Relaxed structures from a DFT study of the aqueous equilibrium [Pt(OH)3(H2O)3]⁺ ⇌ [Pt(OH)4(H2O)2] + H⁺

They can include metastable forms and fragments. Learned potentials proposed many of the starting structures.

A dissolved species (9 H, 6 O and 1 Pt atoms, charge +1, singlet), relaxed in B3LYP-D4 in a continuum of water:
16
pbc="F F F"
Pt -0.012 -0.083 0.022
O 1.111 -1.545 -0.626
O -1.637 -1.128 -0.27
O 1.703 1.101 0.328
O 0.135 -0.722 1.863
O -0.135 0.664 -1.943
O -1.199 1.533 0.667
H -0.607 -1.34 1.985
H -1.337 -1.995 -0.594
H 0.62 0.377 -2.491
H -2.115 1.465 0.337
H 2.499 0.619 0.033
H 1.326 -2.076 0.161
H -0.93 0.311 -2.387
H 1.848 1.291 1.274
H -1.27 1.529 1.641

A dissolved species (9 H, 6 O and 1 Pt atoms, charge +1, singlet), relaxed in B3LYP-D4 in a continuum of water:
16
pbc="F F F"
Pt 0.014 0.124 -0.089
O 1.631 1.112 0.386
O -1.775 -0.889 -0.557
O 0.804 -1.638 0.753
O -0.813 0.606 1.787
O -0.782 1.731 -0.865
O 0.777 -0.389 -1.813
H 1.041 -2.291 0.068
H -1.742 -1.232 -1.47
H -0.103 2.422 -0.78
H 0.531 0.322 -2.431
H -0.13 0.879 2.428
H 2.241 0.988 -0.361
H -1.916 -1.668 0.014
H -1.412 1.372 1.699
H 1.633 -1.447 1.232

A dissolved species (9 H, 6 O and 1 Pt atoms, charge +1, singlet), relaxed in B3LYP-D4 in a continuum of water:
16
pbc="F F F"
Pt 0.061 0.116 -0.114
O -1.376 0.381 -1.412
O -1.303 0.269 1.489
O 1.383 0.001 -1.548
O 0.342 2.044 0.034
O 1.634 -0.249 1.242
O -0.282 -1.961 -0.2
H -1.439 1.343 -1.541
H 0.96 2.273 -0.681
H 0.878 0.103 -2.374
H 2.199 0.543 1.322
H -1.091 -2.17 -0.704
H -1.617 -0.603 1.792
H 1.312 -0.433 2.144
H -2.104 0.757 1.219
H 0.444 -2.415 -0.668

A dissolved species with 12 outer waters (33 H, 18 O and 1 Pt atoms, charge +1, singlet), relaxed in B3LYP-D4 in a continuum of water:
52
pbc="F F F"
Pt -0.411 -0.272 -0.895
O 0.876 1.217 -0.918
O -1.881 -1.738 -0.927
O 0.825 -1.596 0.085
O -1.026 0.291 0.989
O -1.704 0.939 -1.79
O 0.205 -0.873 -2.688
H 1.246 -2.31 -0.495
H -1.569 -2.52 -1.454
H -1.205 1.736 -2.037
H -0.196 -0.26 -3.327
H -0.303 0.772 1.525
H 1.801 0.891 -0.959
H -2.161 -2.059 -0.003
H -1.825 0.882 0.925
H 1.568 -1.141 0.61
O 2.83 -1.368 -2.901
H 3.134 -1.36 -3.821
H 1.868 -1.106 -2.921
O 0.119 3.749 -0.599
H 0.424 2.816 -0.758
H 0.558 4.283 -1.277
O 0.953 4.045 1.965
H 1.855 4.401 1.978
H 0.689 4.038 1.008
O -4.527 -0.424 1.687
H -5.387 -0.628 1.289
H -4.162 0.316 1.149
O 0.249 0.961 5.085
H 0.686 0.169 5.435
H -0.697 0.798 5.226
O -2.773 -2.476 1.386
H -3.424 -1.744 1.557
H -2.107 -2.396 2.086
O 2.678 -0.387 1.437
H 2.124 0.334 1.821
H 3.151 0.012 0.674
O 3.598 0.445 -1.033
H 3.471 -0.202 -1.772
H 4.183 1.138 -1.372
O -3.24 1.589 0.296
H -3.358 2.543 0.421
H -2.815 1.466 -0.597
O 0.822 1.378 2.431
H 0.621 1.237 3.388
H 0.911 2.359 2.302
O 1.89 -3.491 -1.389
H 1.079 -3.74 -1.88
H 2.382 -2.913 -2.015
O -0.634 -3.427 -2.622
H -1.07 -3.84 -3.383
H -0.321 -2.535 -2.923

A dissolved species with 12 outer waters (33 H, 18 O and 1 Pt atoms, charge +1, singlet), relaxed in B3LYP-D4 in a continuum of water:
52
pbc="F F F"
Pt 0.537 0.791 0.168
O 2.014 1.921 0.853
O -1.124 -0.216 -0.525
O 1.237 -0.829 1.219
O -0.566 1.232 1.864
O -0.155 2.372 -0.814
O 1.633 0.255 -1.401
H 1.055 -1.725 0.767
H -1.103 -0.419 -1.517
H 0.378 3.129 -0.519
H 1.349 0.798 -2.163
H 0.007 1.722 2.534
H 2.85 1.634 0.444
H -1.372 -1.066 -0.038
H -1.425 1.766 1.716
H 2.234 -0.79 1.379
O 1.168 -2.188 -2.401
H 1.91 -2.491 -2.944
H 1.438 -1.305 -2.025
O -1.091 -0.713 -3.096
H -0.336 -1.342 -3.093
H -0.701 0.138 -3.399
O -2.806 2.773 -1.089
H -3.165 2.001 -1.553
H -1.828 2.613 -1.043
O -2.791 2.509 1.598
H -2.951 2.599 0.621
H -3.507 1.946 1.93
O 1.249 2.421 3.334
H 1.788 2.262 2.515
H 1.612 1.826 4.008
O 4.177 0.597 -0.653
H 3.313 0.436 -1.115
H 4.849 0.734 -1.337
O 3.828 -0.782 1.635
H 4.194 -1.68 1.627
H 4.141 -0.361 0.797
O -1.831 -2.368 0.771
H -1.837 -2.013 1.695
H -2.746 -2.678 0.566
O 0.158 1.731 -3.41
H -0.025 2.164 -2.539
H 0.312 2.44 -4.051
O 0.714 -3.123 0.136
H -0.258 -3.064 0.281
H 0.853 -2.94 -0.823
O -1.642 -1.057 3.15
H -0.987 -1.434 3.757
H -1.204 -0.269 2.764
O -4.364 -3.239 0.164
H -4.353 -4.085 -0.312
H -4.829 -2.631 -0.433

A dissolved species with 12 outer waters (33 H, 18 O and 1 Pt atoms, charge +1, singlet), relaxed in B3LYP-D4 in a continuum of water:
52
pbc="F F F"
Pt 0.25 0.556 0.109
O 1.676 1.578 1.036
O -1.323 -0.419 -0.793
O 0.909 -1.146 1.087
O -1.015 0.901 1.702
O -0.436 2.174 -0.809
O 1.483 0.149 -1.398
H 0.697 -1.999 0.606
H -1.184 -0.651 -1.768
H -0.017 2.951 -0.396
H 1.201 0.695 -2.16
H -0.788 1.73 2.242
H 2.513 1.415 0.567
H -1.619 -1.245 -0.297
H -1.976 1.038 1.383
H 1.912 -1.15 1.224
O 0.053 1.657 -3.378
H 0.336 2.397 -3.935
H -0.19 2.037 -2.491
O 1.252 -2.286 -2.475
H 1.436 -1.4 -2.052
H 2.067 -2.547 -2.929
O -0.604 3.093 3.049
H -0.051 3.626 2.425
H -0.056 2.975 3.841
O -1.712 -1.489 3.044
H -0.976 -1.891 3.53
H -1.358 -0.639 2.706
O -1.003 -0.905 -3.346
H -0.216 -1.491 -3.296
H -0.641 -0.019 -3.569
O 3.505 -1.207 1.454
H 3.846 -0.652 0.708
H 3.849 -2.099 1.294
O -3.486 1.24 1.004
H -3.88 0.385 0.691
H -3.54 1.839 0.243
O 0.396 -3.426 -0.2
H 0.929 -4.179 0.098
H 0.743 -3.168 -1.094
O -2.102 -2.544 0.549
H -1.939 -2.262 1.485
H -1.325 -3.089 0.298
O 0.883 4.096 1.013
H 1.567 4.781 0.985
H 1.357 3.217 1.02
O 3.986 0.521 -0.565
H 4.685 0.597 -1.23
H 3.132 0.373 -1.053
O -4.54 -1.17 0.258
H -3.774 -1.779 0.219
H -4.911 -1.174 -0.637
